Relaxed structures from a DFT study of the I2 stacking fault on (0001) in a random wurtzite Al0.5In0.5N alloy

They can include metastable forms and reference structures, such as a clean host or a free molecule. Learned potentials proposed many of the starting structures, and made any amorphous part.

The alloy (36 Al, 36 In and 72 N atoms), relaxed in r2SCAN:
144
Lattice="9.9581 -5.7493 0 0 11.4986 0 1.6597 -0.9582 16.1069" pbc="T T T"
In 8.369 -4.788 0.244
In 6.659 -1.828 0.209
Al 4.97 0.904 0.227
Al 9.98 -1.848 0.292
Al 8.354 0.918 0.277
In 4.886 6.749 0.35
Al 3.271 -1.852 0.386
Al 1.799 0.965 0.385
In 3.288 3.744 0.352
In 6.702 3.742 0.359
In 9.994 3.823 0.405
Al 1.586 6.791 0.388
N 4.898 1.059 2.133
N 9.934 -1.94 2.165
N 8.478 1.126 2.203
N 6.614 -1.93 2.332
N 1.893 0.846 2.32
N 1.621 6.926 2.285
N 3.166 9.521 2.315
N 8.304 6.484 2.356
N 3.459 3.695 2.51
N 6.68 4.035 2.514
N 4.684 6.567 2.526
N 9.984 3.873 2.573
In 10.032 -3.922 2.941
In 1.674 4.866 2.908
Al 1.685 -0.961 3.043
In 4.892 -0.901 3.01
In 8.321 -0.87 3.027
Al 3.394 1.857 2.983
In 6.645 1.94 3.013
Al 10.024 1.991 3.004
In 6.563 7.545 2.989
Al 3.196 7.724 2.974
Al 4.967 4.722 3.066
Al 8.361 4.763 3.078
N 3.477 1.777 4.922
N 10.141 1.852 4.943
N 3.136 7.834 4.892
N 1.711 -0.912 5.03
N 4.967 4.536 4.975
N 8.496 4.812 4.96
N 1.415 4.85 5.041
N 9.957 -4.041 5.083
N 6.569 7.642 5.092
N 5.01 -0.722 5.16
N 8.259 -0.737 5.173
N 6.55 1.824 5.171
In 1.719 2.828 5.62
In 3.276 5.781 5.558
Al 1.635 8.722 5.634
In 4.896 -2.765 5.733
In 8.311 -2.846 5.744
Al 3.342 0.022 5.681
Al 9.911 0.079 5.685
Al 4.971 2.742 5.657
In 8.382 2.806 5.7
In 6.683 5.633 5.736
Al 10.002 5.685 5.697
Al 6.637 0.047 5.811
N 3.437 -0.041 7.612
N 9.793 0.092 7.582
N 4.989 2.651 7.575
N 9.781 5.659 7.641
N 1.651 8.879 7.613
N 1.595 2.86 7.732
N 3.309 5.783 7.673
N 6.701 -0.013 7.769
N 8.516 2.744 7.842
N 8.101 -2.983 7.864
N 4.973 -2.63 7.89
N 6.795 5.753 7.894
Al 3.304 -1.82 8.292
Al 5.028 0.859 8.262
Al 8.328 -4.79 8.432
Al 6.655 -1.879 8.425
In 1.611 0.869 8.399
Al 8.327 0.943 8.392
In 6.697 3.682 8.428
In 3.345 3.79 8.42
Al 9.937 3.885 8.363
In 1.577 6.808 8.36
In 5.006 6.788 8.403
In 9.849 -1.875 8.453
N 5.018 0.925 10.137
N 3.255 9.602 10.167
N 6.846 -1.997 10.317
N 8.52 1.015 10.321
N 9.803 3.986 10.305
N 8.455 -4.662 10.365
N 1.592 6.517 10.532
N 4.785 6.553 10.511
N 9.901 -1.882 10.606
N 1.451 1.077 10.572
N 6.799 3.659 10.577
N 3.106 3.852 10.573
In 4.991 -2.852 10.989
In 3.289 0.051 11.015
Al 8.422 2.811 11.033
In 6.706 5.752 11.029
In 1.575 8.629 11.004
Al 8.344 -2.871 11.105
In 6.736 0.017 11.068
Al 9.923 -0.046 11.11
In 4.917 2.816 11.122
Al 1.513 2.925 11.126
Al 3.213 5.687 11.091
Al 9.882 5.785 11.068
N 9.751 -0.119 13.02
N 8.527 2.668 12.984
N 1.441 2.971 13.015
N 9.786 5.655 13.006
N 3.297 5.77 12.954
N 8.275 -2.867 13.111
N 5.161 -2.716 13.101
N 3.497 0.139 13.12
N 1.573 8.764 13.124
N 6.787 5.827 13.156
N 6.676 0.002 13.257
N 4.989 2.672 13.25
Al 8.315 -4.756 13.689
Al 9.879 -1.901 13.693
Al 8.317 0.871 13.749
In 1.624 0.966 13.727
In 6.781 3.76 13.669
Al 9.926 3.818 13.653
In 1.539 6.698 13.718
Al 6.68 -1.876 13.778
In 3.372 -1.848 13.835
Al 5.057 0.889 13.833
In 3.253 3.824 13.801
In 4.985 6.767 13.763
N 9.992 3.795 15.528
N 8.299 -4.775 15.58
N 10.133 -1.834 15.645
N 6.469 -1.87 15.719
N 8.336 0.718 15.707
N 5.026 0.774 15.726
N 6.652 3.803 15.782
N 1.923 1.083 15.904
N 1.637 6.579 15.852
N 4.747 6.871 15.908
N 3.438 -1.794 15.96
N 3.215 3.988 15.967

The alloy (36 Al, 36 In and 72 N atoms), relaxed in r2SCAN:
144
Lattice="9.9581 -5.7493 0 0 11.4986 0 -1.6597 -0.9582 16.1073" pbc="T T T"
In 6.645 -1.841 0.199
Al 4.967 0.915 0.25
In 8.381 -4.782 0.291
Al 8.344 0.919 0.251
Al 0.032 3.908 0.3
In 4.901 6.759 0.307
Al 3.256 -1.851 0.383
Al 1.797 0.984 0.368
In 3.305 3.756 0.365
In 6.71 3.75 0.352
Al 1.568 6.784 0.409
In 0.024 9.59 0.403
N 4.898 1.073 2.178
N 8.458 1.114 2.154
N 0.002 3.833 2.181
N 3.129 -1.984 2.308
N 6.565 -1.973 2.32
N 1.896 0.88 2.282
N 1.572 6.909 2.331
N 8.338 -4.987 2.418
N 4.7 6.587 2.449
N 3.522 3.712 2.525
N 6.704 4.052 2.497
N 0 9.666 2.575
In 8.274 -0.886 2.946
Al 3.196 7.693 2.925
In 6.557 -3.98 3.032
Al 1.673 -0.914 2.998
In 4.856 -0.914 3
In 0.116 1.863 2.981
Al 3.367 1.879 3.006
In 6.68 1.96 3.01
In 1.726 4.834 2.967
Al 5.016 4.784 3.044
Al -0.017 7.782 2.973
Al 8.341 4.79 3.155
N 3.237 7.682 4.814
N 1.691 -0.723 4.94
N 5.184 4.812 4.937
N -0.186 7.799 4.891
N 3.231 1.824 4.959
N 8.047 -0.906 5.071
N 0.151 1.81 5.138
N 1.645 4.563 5.118
N 8.344 4.819 5.109
N 6.608 -4.059 5.156
N 4.923 -0.736 5.151
N 6.835 1.843 5.163
In -0.069 5.778 5.622
In 1.597 8.752 5.629
In 8.313 -2.926 5.686
In 4.936 -2.846 5.702
Al 0.05 -0.002 5.683
Al 6.567 0.049 5.735
Al 3.29 0.062 5.713
Al 1.697 2.749 5.683
In 5.009 2.814 5.692
Al 8.297 2.956 5.71
In 3.39 5.723 5.675
Al 6.676 5.661 5.735
N 0.155 -0.072 7.609
N 6.456 0.051 7.62
N 1.725 2.643 7.593
N 3.367 -0.012 7.705
N 8.309 3.111 7.664
N 6.464 5.637 7.666
N -0.028 5.77 7.727
N 4.765 -2.995 7.826
N 8.232 -2.906 7.792
N 5.187 2.737 7.838
N 3.481 5.783 7.843
N 1.667 8.857 7.806
Al 1.727 0.852 8.259
Al 0.011 9.657 8.29
In 8.273 -4.914 8.398
Al 3.33 -1.88 8.383
Al 4.989 0.935 8.383
In 8.192 1.036 8.391
In 3.396 3.721 8.427
In 0.047 3.764 8.424
Al 6.621 3.864 8.373
Al 5.011 6.709 8.423
In 1.685 6.791 8.388
In 6.511 -1.908 8.474
N 1.706 0.917 10.135
N -0.036 9.59 10.166
N 3.529 -2.001 10.285
N 5.193 1.008 10.318
N 6.489 3.973 10.309
N 5.137 6.836 10.357
N 1.47 6.551 10.5
N 8.099 -4.687 10.571
N 6.578 -1.891 10.621
N 8.226 0.762 10.556
N 3.488 3.671 10.578
N -0.205 3.843 10.577
In -0.018 0.043 11.019
Al 5.105 2.806 11.033
In 8.229 2.879 11.003
In 3.388 5.759 11.039
In 1.689 8.637 10.998
Al 5.021 -2.874 11.106
Al 8.157 -2.834 11.125
Al 6.598 -0.052 11.118
In 3.418 0.005 11.069
In 1.609 2.812 11.116
Al -0.102 5.68 11.088
Al 6.567 5.779 11.059
N 8.082 -2.781 13.015
N 6.43 -0.121 13.029
N 5.211 2.665 12.983
N 6.467 5.655 12.994
N -0.019 5.765 12.952
N 4.95 -2.868 13.111
N 0.178 0.141 13.126
N 8.213 3.017 13.123
N 1.844 8.779 13.109
N 1.674 2.67 13.243
N 3.466 5.831 13.165
N 3.355 -0.002 13.254
Al 6.608 3.825 13.649
In 8.257 -4.785 13.731
Al 6.561 -1.906 13.692
Al 4.993 0.871 13.749
In 8.182 0.949 13.713
In 3.465 3.756 13.66
Al 5.004 6.739 13.685
Al 3.359 -1.873 13.786
Al 1.742 0.893 13.835
In -0.061 3.818 13.802
In 1.657 6.764 13.773
In 0.052 9.652 13.835
N 6.672 3.819 15.526
N 6.81 -1.84 15.649
N 5.007 6.719 15.57
N 3.141 -1.862 15.729
N 5.005 0.722 15.704
N 1.713 0.787 15.729
N 3.341 3.803 15.767
N 8.272 0.839 15.851
N -1.401 1.094 15.904
N 1.412 6.868 15.92
N 0.113 -1.784 15.958
N -0.097 3.989 15.971

The alloy (36 Al, 36 In and 72 N atoms), relaxed in r2SCAN:
144
Lattice="9.9581 -5.7493 0 0 11.4986 0 0 1.9164 16.1145" pbc="T T T"
In 6.656 -1.84 0.163
Al 4.955 0.916 0.238
In 8.396 -4.777 0.296
Al 8.325 0.904 0.252
In 3.299 3.767 0.321
Al 0.043 3.905 0.295
In 4.913 6.761 0.332
Al 1.793 0.993 0.388
In 6.695 3.767 0.361
Al 1.571 6.776 0.409
In 0.015 9.577 0.357
Al 3.241 9.625 0.39
N 4.872 1.073 2.163
N 8.402 1.074 2.164
N 0.04 3.823 2.172
N 6.593 -1.957 2.272
N 1.891 0.895 2.324
N 1.577 6.897 2.333
N 3.096 9.467 2.327
N 8.378 6.508 2.424
N 3.518 3.741 2.453
N 9.942 3.862 2.507
N 6.683 4.09 2.519
N 4.748 6.605 2.489
In 4.846 -0.945 2.904
Al 9.905 1.986 2.927
In 8.308 -0.937 2.97
Al 3.382 1.942 2.996
In 6.628 1.988 2.994
In 1.744 4.837 2.977
Al 3.21 7.641 2.979
In 6.621 7.563 3.03
Al 1.62 10.562 2.958
In 0.112 1.89 3.067
Al 4.973 4.785 3.08
Al 8.377 4.766 3.113
N 9.683 1.95 4.829
N 3.351 2.125 4.948
N 3.263 7.437 4.907
N 1.483 10.712 4.878
N 4.891 -0.971 5.021
N 4.879 4.715 5.013
N 8.502 4.724 5.031
N 8.279 -1.179 5.1
N 6.587 2.107 5.147
N 1.792 4.688 5.135
N 6.832 7.668 5.142
N 0.06 1.964 5.255
In 1.553 8.644 5.503
Al 8.252 2.915 5.648
In 6.619 0.015 5.747
In 3.231 0.132 5.697
Al 1.724 2.888 5.716
Al 4.954 2.927 5.712
Al 3.336 5.649 5.652
In 6.699 5.629 5.727
In 0.009 5.738 5.651
Al 9.949 5.826 5.711
In 4.974 8.531 5.724
Al 8.341 -2.933 5.79
N 1.833 2.819 7.636
N 8.143 2.928 7.554
N 3.384 5.546 7.571
N 1.631 8.641 7.624
N 8.134 -2.958 7.711
N 5.04 2.862 7.708
N 0.01 11.728 7.671
N 9.891 -0.005 7.757
N 6.434 -0.116 7.864
N 3.318 0.24 7.86
N 6.871 5.599 7.864
N 5.125 8.644 7.888
Al 1.664 1.046 8.313
Al 3.402 3.747 8.258
In 9.947 -2.007 8.401
Al 6.664 -1.913 8.45
Al 4.991 0.997 8.405
Al 6.675 3.795 8.373
In 9.867 3.905 8.371
In 5.072 6.577 8.44
In 1.708 6.659 8.404
Al 8.291 6.748 8.389
In 3.322 9.659 8.379
In 8.177 0.984 8.473
N 3.377 3.806 10.134
N 1.613 0.975 10.186
N 5.187 0.879 10.305
N 6.865 3.875 10.312
N 8.155 6.851 10.322
N 6.795 -1.785 10.377
N 9.89 3.636 10.539
N 3.118 9.426 10.491
N 9.763 -1.8 10.571
N 8.241 0.988 10.62
N 5.153 6.541 10.589
N 1.454 6.726 10.561
In 3.343 0.013 10.999
In 1.647 2.93 11.018
Al 6.772 5.678 11.034
In 9.888 5.749 11.017
In 5.04 8.635 11.031
Al 8.23 -2.84 11.064
Al 6.681 0.004 11.113
Al 9.819 0.047 11.123
Al 8.264 2.824 11.119
In 5.083 2.888 11.074
In 3.267 5.696 11.117
Al 1.555 8.558 11.089
N 8.133 -2.969 12.997
N 9.744 0.095 13.009
N 8.09 2.755 13.029
N 6.874 5.537 12.983
N 1.64 8.644 12.951
N 6.612 0.008 13.12
N 3.501 0.151 13.114
N 1.839 3.016 13.124
N 9.876 5.886 13.142
N 3.334 5.548 13.245
N 5.126 8.709 13.156
N 5.014 2.873 13.261
Al 6.666 -1.89 13.686
In 9.92 -1.908 13.733
Al 8.225 0.969 13.691
In 9.841 3.815 13.725
In 5.129 6.637 13.652
Al 8.266 6.7 13.654
In 1.718 1.034 13.846
Al 5.015 1 13.79
Al 6.653 3.748 13.754
Al 3.399 3.768 13.836
In 1.596 6.697 13.797
In 3.322 9.634 13.78
N 8.317 6.7 15.53
N 6.672 -1.916 15.573
N 8.479 1.032 15.641
N 4.791 1.005 15.739
N 6.657 3.603 15.711
N 3.363 3.66 15.728
N 5.001 6.694 15.757
N 9.923 3.693 15.865
N 0.265 3.969 15.902
N 3.075 9.729 15.926
N 1.773 1.096 15.979
N 1.559 6.868 15.956

The alloy (36 Al, 36 In and 72 N atoms), relaxed in r2SCAN:
144
Lattice="9.9581 -5.7493 0 0 11.4986 0 -1.6597 0.9582 16.1018" pbc="T T T"
In 8.381 -4.779 0.24
In 6.654 -1.833 0.228
Al 4.952 0.909 0.234
Al 8.333 0.923 0.265
In 3.29 3.737 0.335
Al 0.034 3.895 0.302
In 4.901 6.754 0.339
Al 3.25 -1.858 0.388
Al 1.787 0.975 0.38
In 6.687 3.749 0.376
Al 1.565 6.783 0.424
In 0.015 9.578 0.381
N 4.859 1.069 2.145
N 8.425 1.135 2.17
N 0.019 3.796 2.185
N 1.871 0.858 2.311
N 8.325 6.5 2.348
N 3.121 9.512 2.307
N 6.612 -1.929 2.361
N 1.57 6.919 2.357
N 3.489 3.681 2.473
N 6.642 4.049 2.54
N 4.718 6.6 2.496
N -0.035 9.645 2.542
In 1.737 4.825 2.944
In 4.854 -0.906 2.966
In 8.35 -0.861 2.975
In 0.077 1.825 3.015
Al 3.353 1.867 3.017
In 6.608 1.941 3.018
In 6.608 7.547 3.026
Al 3.208 7.71 2.955
Al -0.044 7.782 2.988
Al 1.63 10.544 2.991
Al 4.926 4.763 3.066
Al 8.313 4.793 3.088
N 3.3 7.741 4.843
N 1.518 -0.861 4.92
N -0.216 7.817 4.924
N 3.3 1.851 4.992
N 4.804 4.68 4.961
N 8.383 4.872 4.984
N 6.858 -3.923 5.14
N 4.96 -0.722 5.088
N 8.395 -0.744 5.103
N 1.819 4.663 5.073
N 0.035 1.693 5.181
N 6.584 1.77 5.172
Al -0.037 9.667 5.538
Al 3.329 3.7 5.647
In 1.563 6.724 5.585
In 6.657 -1.855 5.699
In 3.266 -1.826 5.716
Al 1.693 0.901 5.676
Al 4.913 1.034 5.736
Al 8.269 1.044 5.669
In 0.041 3.747 5.747
In 6.626 3.861 5.702
Al 8.367 6.614 5.739
In 4.964 6.704 5.705
N 8.282 1 7.548
N 0.001 9.758 7.461
N 1.718 0.875 7.649
N 3.339 3.607 7.599
N 4.816 1.109 7.668
N 8.288 6.485 7.672
N 1.697 6.68 7.711
N 6.528 -1.954 7.817
N 3.498 -1.802 7.87
N 0.163 3.637 7.873
N 6.417 3.999 7.858
N 5.115 6.869 7.866
Al 0.038 0.006 8.2
Al 1.767 2.724 8.287
In 1.648 8.693 8.339
Al 3.368 0.044 8.357
In 6.546 0.076 8.428
Al 4.947 2.894 8.372
In 8.266 2.974 8.363
In 3.417 5.625 8.372
In -0.041 5.693 8.433
Al 6.611 5.816 8.417
In 8.257 -2.994 8.458
Al 5.012 -2.81 8.478
N 0.014 11.468 10.093
N 1.774 2.793 10.161
N 3.558 -0.088 10.265
N 5.204 2.939 10.311
N 5.116 -2.743 10.405
N 6.506 5.901 10.35
N 8.256 2.68 10.533
N 3.504 5.573 10.54
N 1.456 8.456 10.46
N 8.105 -2.775 10.628
N 6.595 0.034 10.596
N -0.224 5.754 10.588
In 1.727 -0.966 10.983
In 0.01 1.931 10.977
Al 5.115 4.726 11.047
In 8.259 4.8 10.985
In 3.371 7.654 11.032
Al 5.036 -0.95 11.112
In 3.468 1.902 11.094
Al 6.617 1.875 11.1
In 1.616 4.715 11.078
Al -0.098 7.59 11.097
Al 6.559 7.701 11.098
Al 8.153 -0.916 11.153
N 8.079 -0.858 13.033
N 6.436 1.799 13.018
N 5.206 4.579 12.987
N 6.462 7.571 13.023
N -0.009 7.684 12.955
N 4.957 -0.943 13.114
N 1.854 -0.811 13.098
N 0.187 2.041 13.089
N 8.219 4.932 13.112
N 1.673 4.582 13.219
N 3.461 7.743 13.157
N 3.365 1.905 13.268
Al 6.606 5.732 13.646
In 8.276 -2.874 13.705
Al 4.994 -2.838 13.686
Al 6.561 0.017 13.705
In 8.187 2.863 13.711
In 3.459 5.671 13.661
Al 3.365 0.036 13.791
In 0.062 0.066 13.826
Al 1.74 2.8 13.812
Al 4.998 2.787 13.753
In -0.055 5.735 13.799
In 1.664 8.679 13.785
N 6.652 5.715 15.522
N 4.985 -2.851 15.574
N 3.141 0.04 15.732
N 6.809 0.08 15.66
N 4.999 2.64 15.705
N 1.696 2.686 15.704
N 3.33 5.723 15.767
N 8.268 2.743 15.85
N -1.395 3.005 15.882
N 1.412 8.776 15.93
N 0.108 0.126 15.952
N -0.103 5.907 15.969

The alloy (36 Al, 36 In and 72 N atoms), relaxed in r2SCAN:
144
Lattice="9.9581 -5.7493 0 0 11.4986 0 0 -1.9164 16.1053" pbc="T T T"
In 6.657 -1.83 0.207
Al 4.954 0.907 0.23
In 8.381 -4.78 0.262
Al 8.332 0.921 0.255
In 3.295 3.737 0.338
Al 0.029 3.901 0.315
In 4.907 6.758 0.334
Al 3.245 -1.861 0.38
Al 1.79 0.97 0.387
In 6.695 3.746 0.379
Al 1.562 6.785 0.423
In 0.013 9.575 0.373
N 4.867 1.061 2.14
N 8.42 1.135 2.159
N 0.006 3.811 2.201
N 3.113 -1.999 2.298
N 6.618 -1.92 2.335
N 1.878 0.846 2.322
N 8.33 -4.994 2.37
N 1.563 6.923 2.353
N 3.496 3.679 2.48
N 9.922 3.886 2.534
N 6.665 4.048 2.541
N 4.728 6.598 2.486
In 4.848 -0.924 2.944
In 1.74 4.836 2.932
Al 3.208 7.699 2.947
In 6.607 -3.93 3.02
Al 1.622 -0.978 2.998
In 8.331 -0.843 2.998
In 0.09 1.833 3.009
Al 3.368 1.858 3.014
In 6.61 1.94 3.02
Al 9.899 2.027 2.989
Al 4.95 4.763 3.051
Al 8.335 4.794 3.105
N 3.303 7.702 4.83
N 1.498 -0.905 4.935
N 9.703 2.05 4.928
N 4.853 4.675 4.941
N 3.329 1.837 4.989
N 8.429 4.886 5.01
N 6.859 -3.881 5.13
N 4.928 -0.779 5.056
N 8.355 -0.703 5.132
N 1.822 4.687 5.063
N 0.065 1.711 5.178
N 6.564 1.775 5.171
Al 1.717 0.876 5.634
Al 3.35 3.714 5.581
Al 9.917 3.859 5.605
In 1.542 6.745 5.589
Al 8.377 -4.842 5.712
In 3.243 -1.88 5.723
Al 4.935 0.96 5.722
Al 8.223 1.073 5.741
In 0.022 3.776 5.699
In 6.674 3.867 5.703
In 4.988 6.689 5.689
In 6.638 -1.832 5.756
N 3.391 3.76 7.488
N 8.197 -4.865 7.603
N 1.87 0.751 7.551
N 4.988 0.769 7.643
N 0.001 9.391 7.582
N 8.091 1.126 7.684
N 1.626 6.877 7.721
N 9.924 -1.937 7.8
N 3.335 -1.998 7.89
N 6.461 -1.773 7.899
N 6.803 4.004 7.858
N 5.153 6.817 7.861
In 0.007 -0.072 8.327
Al 3.41 -0.109 8.294
In 3.324 5.737 8.301
Al 1.648 8.647 8.309
Al 4.998 -2.858 8.45
Al 6.614 0.056 8.382
In 9.851 0.075 8.433
In 1.708 2.757 8.373
In 5.093 2.795 8.367
Al 8.295 2.939 8.36
Al 6.703 5.821 8.422
In 8.179 -2.909 8.49
N 3.392 -0.012 10.16
N 1.62 8.628 10.185
N 5.184 -2.983 10.34
N 6.867 0.099 10.316
N 8.173 3.024 10.306
N 3.123 5.548 10.433
N 6.8 5.905 10.361
N 9.769 -5.619 10.521
N 5.17 2.735 10.532
N 1.456 2.868 10.542
N 8.239 -2.854 10.64
N 9.894 -0.192 10.593
In 1.65 -0.901 10.992
Al 6.776 1.878 11.042
In 9.888 1.923 11.027
In 5.056 4.813 11.026
Al 8.24 4.839 11.042
In 3.338 7.634 10.988
Al 6.685 -3.829 11.145
Al 9.823 -3.786 11.132
In 5.101 -0.951 11.065
Al 8.258 -1.001 11.118
In 3.293 1.885 11.108
Al 1.559 4.701 11.08
N 1.656 4.795 12.944
N 9.75 -3.737 13.019
N 8.085 -1.079 13.029
N 6.867 1.717 12.983
N 8.137 4.704 12.985
N 6.617 -3.826 13.13
N 1.839 -0.817 13.102
N 9.873 2.054 13.145
N 3.502 7.803 13.102
N 3.342 1.718 13.241
N 5.131 4.875 13.152
N 5.016 -0.965 13.253
In 9.93 -5.742 13.73
Al 8.226 -2.862 13.698
Al 6.65 -0.084 13.748
In 9.85 -0.022 13.704
In 5.128 2.807 13.672
Al 8.265 2.867 13.651
Al 6.667 5.784 13.685
Al 5.017 -2.84 13.781
Al 3.399 -0.069 13.817
In 1.604 2.858 13.812
In 3.323 5.796 13.785
In 1.72 8.698 13.825
N 8.307 2.853 15.526
N 6.656 5.768 15.572
N 4.798 -2.834 15.725
N 8.476 -2.797 15.652
N 3.356 -0.188 15.711
N 6.656 -0.232 15.7
N 9.928 -0.134 15.845
N 4.995 2.849 15.778
N 0.265 0.133 15.904
N 3.072 5.896 15.928
N 1.765 -2.748 15.953
N 1.557 3.03 15.982

The alloy (36 Al, 36 In and 72 N atoms), relaxed in r2SCAN:
144
Lattice="9.9581 -5.7493 0 0 11.4986 0 1.6597 0.9582 16.1037" pbc="T T T"
In 6.658 -1.831 0.218
Al 4.952 0.905 0.233
In 8.381 -4.783 0.256
Al 8.336 0.923 0.254
In 3.289 3.734 0.338
Al 0.034 3.903 0.308
In 4.91 6.753 0.333
Al 1.791 0.972 0.382
In 6.698 3.744 0.374
In 9.968 3.825 0.382
Al 1.558 6.782 0.426
Al 3.248 9.642 0.389
N 4.861 1.052 2.144
N 9.98 -1.931 2.19
N 8.432 1.143 2.157
N 6.63 -1.924 2.349
N 1.875 0.851 2.313
N 3.116 9.512 2.312
N 8.328 6.511 2.363
N 1.555 6.918 2.361
N 3.49 3.664 2.476
N 9.911 3.899 2.541
N 6.665 4.042 2.536
N 4.728 6.591 2.496
Al 3.2 7.701 2.934
In 10.047 -3.906 2.994
In 4.867 -0.924 2.964
In 8.352 -0.838 2.983
Al 3.362 1.847 3.024
In 6.613 1.928 3.002
Al 9.899 2.045 3.006
Al 4.947 4.739 3.041
In 1.749 4.826 2.957
In 6.614 7.565 3.034
Al 1.608 10.54 2.991
Al 8.319 4.809 3.112
N 3.277 7.711 4.813
N 4.848 4.619 4.923
N 1.463 10.63 4.92
N 3.323 1.805 5.016
N 9.71 2.1 4.959
N 8.377 4.931 5.026
N 10.023 -4.006 5.145
N 4.975 -0.791 5.09
N 8.41 -0.69 5.105
N 6.579 1.729 5.138
N 1.851 4.663 5.096
N 6.849 7.602 5.158
Al 3.368 3.674 5.625
Al 9.875 3.939 5.619
In 4.95 6.644 5.602
In 1.536 6.734 5.581
In 3.22 9.652 5.639
In 9.997 -1.965 5.737
In 6.713 -1.838 5.748
Al 1.675 0.887 5.661
Al 4.954 0.957 5.744
Al 8.247 1.073 5.732
In 6.662 3.804 5.684
Al 8.406 6.709 5.749
N 1.68 0.74 7.61
N 3.505 3.621 7.554
N 9.751 3.976 7.596
N 4.999 0.902 7.7
N 8.146 1.117 7.664
N 1.6 6.712 7.695
N 5.012 6.657 7.731
N 8.474 6.853 7.685
N 9.863 -1.985 7.842
N 6.657 3.646 7.829
N 3.293 9.741 7.76
N 6.838 -1.794 7.901
Al 3.345 0.031 8.282
Al 5.046 2.755 8.29
Al 9.951 5.793 8.299
Al 6.676 0.061 8.359
In 1.684 2.764 8.392
Al 8.305 2.907 8.353
In 3.285 5.619 8.381
In 6.785 5.698 8.406
In 1.546 8.7 8.413
In 5.004 8.664 8.385
Al 8.345 -2.845 8.453
In 9.815 0.029 8.476
N 3.315 0.019 10.161
N 5.024 2.837 10.16
N 6.865 -0.066 10.271
N 8.551 2.952 10.292
N 9.827 5.888 10.262
N 8.429 -2.755 10.386
N 4.783 8.457 10.503
N 9.894 0.027 10.629
N 1.466 2.986 10.571
N 6.84 5.606 10.567
N 3.09 5.745 10.553
N 1.597 8.432 10.576
Al 9.885 -3.802 11.05
In 5.031 -0.951 10.992
In 3.304 1.962 11.026
Al 8.447 4.737 11.032
In 1.61 10.555 10.988
Al 8.338 -0.954 11.117
In 6.764 1.944 11.053
Al 9.926 1.87 11.12
Al 1.51 4.831 11.142
In 4.941 4.755 11.081
Al 3.215 7.583 11.09
In 6.693 7.676 11.076
N 9.784 -3.932 12.989
N 9.747 1.794 13.029
N 8.533 4.58 12.976
N 1.441 4.883 13.026
N 3.306 7.669 12.953
N 8.27 -0.951 13.115
N 5.167 -0.813 13.106
N 3.494 2.051 13.126
N 1.577 10.682 13.114
N 6.678 1.912 13.244
N 4.996 4.587 13.221
N 6.779 7.743 13.193
Al 9.927 5.735 13.644
Al 8.32 -2.841 13.689
Al 9.879 0.012 13.699
Al 8.312 2.787 13.747
In 1.62 2.877 13.727
In 6.786 5.665 13.668
In 1.547 8.61 13.701
Al 6.68 0.039 13.783
In 3.376 0.066 13.831
Al 5.059 2.805 13.815
In 3.261 5.727 13.804
In 4.971 8.677 13.791
N 9.972 5.723 15.518
N 8.318 -2.852 15.575
N 6.461 0.04 15.728
N 10.133 0.079 15.653
N 8.316 2.638 15.7
N 5.019 2.685 15.707
N 11.589 2.744 15.841
N 6.653 5.716 15.777
N 1.923 3.008 15.9
N 4.732 8.773 15.941
N 3.424 0.123 15.958
N 3.219 5.906 15.972
